Relaxed crystal structures

YMgGa3 (Cmcm), relaxed in r2SCAN:
{"group": "Cmcm", "cell": {"a": 4.127, "b": 24.034, "c": 4.149}, "sites": [["Y", "4c", 0, 0.0761, 0.25], ["Mg", "4c", 0, 0.7943, 0.25], ["Ga", "4c", 0, 0.3743, 0.25], ["Ga", "4c", 0, 0.4749, 0.25], ["Ga", "4c", 0, 0.6817, 0.25]]}

Sr3Hg2In9 (Immm), relaxed in r2SCAN:
{"group": "Immm", "cell": {"a": 4.935, "b": 11.095, "c": 14.272}, "sites": [["Sr", "2a", 0, 0, 0], ["Sr", "4i", 0, 0, 0.3107], ["Hg", "4h", 0, 0.1826, 0.5], ["In", "2d", 0.5, 0, 0.5], ["In", "8l", 0, 0.2775, 0.1473], ["In", "8l", 0, 0.3697, 0.3458]]}

Rb2Ag2Zn (R-3m), relaxed in r2SCAN:
{"group": "R-3m", "cell": {"a": 4.646, "c": 32.603}, "sites": [["Rb", "6c", 0, 0, 0.4255], ["Ag", "6c", 0, 0, 0.3223], ["Zn", "3a", 0, 0, 0]]}

Pt3Pb (Pm-3m), relaxed in PBEsol:
{"group": "Pm-3m", "cell": {"a": 4.068}, "sites": [["Pt", "3c", 0, 0.5, 0.5], ["Pb", "1a", 0, 0, 0]]}

YMgGa3 (I-4m2), relaxed in r2SCAN:
{"group": "I-4m2", "cell": {"a": 4.164, "c": 11.346}, "sites": [["Y", "2a", 0, 0, 0], ["Mg", "2c", 0, 0.5, 0.25], ["Ga", "2d", 0, 0.5, 0.75], ["Ga", "4e", 0, 0, 0.3935]]}

Rb2Ag2Zn (Immm), relaxed in r2SCAN:
{"group": "Immm", "cell": {"a": 4.726, "b": 5.634, "c": 11.752}, "sites": [["Zn", "2a", 0, 0, 0], ["Ag", "4h", 0, 0.2534, 0.5], ["Rb", "4j", 0.5, 0, 0.3053]]}
